Relaxed structures from a DFT study of the aqueous cleavage of the Si-C bond of Si(OH)3-CH(SiH3)2 (a cluster model of SiC or SiCO) by HF; 3 further explicit waters

They can include metastable forms and fragments. Learned potentials proposed many of the starting structures.

The reactants' complex (1 C, 1 F, 17 H, 6 O and 3 Si atoms, singlet), relaxed in B3LYP-D4 in a continuum of water:
28
pbc="F F F"
O -0.926 -0.726 0.823
Si 0.401 0.124 0.394
O 0.099 1.27 -0.734
O 1.458 -1.01 -0.211
C 1.105 0.974 1.882
Si 2.504 2.16 1.461
Si -0.196 1.806 2.959
F -0.332 0.519 -3.256
O -1.336 -1.602 -2.964
O -3.029 -1.14 -0.878
O 0.58 -3.063 -1.821
H 0.933 -2.391 -1.19
H -3.605 -0.365 -0.983
H 0.246 -3.784 -1.265
H 1.556 0.18 2.508
H 3.38 1.602 0.398
H 3.333 2.415 2.666
H 1.962 3.459 0.987
H -1.114 2.626 2.128
H -0.995 0.802 3.704
H 0.454 2.708 3.946
H -0.646 -2.204 -2.559
H -2.018 -1.477 -2.258
H -3.619 -1.862 -0.608
H -1.676 -0.869 0.197
H 2.331 -0.71 -0.509
H -0.059 1.013 -1.674
H -0.79 -0.456 -3.142

The products' complex (1 C, 1 F, 17 H, 6 O and 3 Si atoms, singlet), relaxed in B3LYP-D4 in a continuum of water:
28
pbc="F F F"
O 1.245 1.079 0.023
Si 1.624 0.332 -1.366
O 0.72 0.801 -2.638
O 1.617 -1.264 -1.172
C -1.614 -0.96 0.541
Si -2.243 0.795 0.383
Si -1.894 -2.076 -0.934
F 3.098 0.806 -1.82
O 1.405 -0.062 2.53
O 1.774 -2.413 1.197
O 0.551 3.627 0.06
H 0.999 2.05 0.024
H -0.224 0.582 -2.645
H -0.532 -0.92 0.742
H -2.086 -1.423 1.425
H -3.731 0.809 0.342
H -1.807 1.633 1.529
H -1.755 1.427 -0.871
H -1.175 -3.367 -0.779
H -3.343 -2.371 -1.097
H -1.425 -1.427 -2.187
H 2.195 0.27 2.983
H 1.369 0.433 1.679
H 1.642 -1.634 1.796
H 1.674 -1.705 -0.271
H 1.001 -2.979 1.344
H 1.192 4.203 -0.386
H -0.277 3.753 -0.432

An intermediate (1 C, 1 F, 17 H, 6 O and 3 Si atoms, singlet), relaxed in B3LYP-D4 in a continuum of water:
28
pbc="F F F"
O -0.356 -2.191 -0.097
Si 0.644 -1.04 -0.988
O 1.703 -1.03 0.358
O 0.765 -2.14 -2.264
C -0.648 0.339 -1.076
Si 0.055 2.059 -0.879
Si -1.687 0.19 -2.622
F 1.838 -0.02 -1.821
O -1.508 -1.482 2.156
O 0.815 -0.643 2.722
O 0.892 1.914 3.157
H -0.177 -0.922 2.614
H 2.472 -0.459 0.212
H 1.31 -1.812 -2.993
H -1.361 0.192 -0.246
H 1.126 2.124 0.152
H 0.6 2.61 -2.147
H -1.019 2.994 -0.434
H -0.854 0.285 -3.849
H -2.416 -1.106 -2.658
H -2.705 1.275 -2.694
H -2.147 -0.772 1.991
H -0.955 -2.69 -0.67
H -1.173 -1.764 1.249
H 0.851 0.358 2.901
H 1.144 2.368 2.335
H 1.22 -0.804 1.787
H 1.571 2.168 3.803
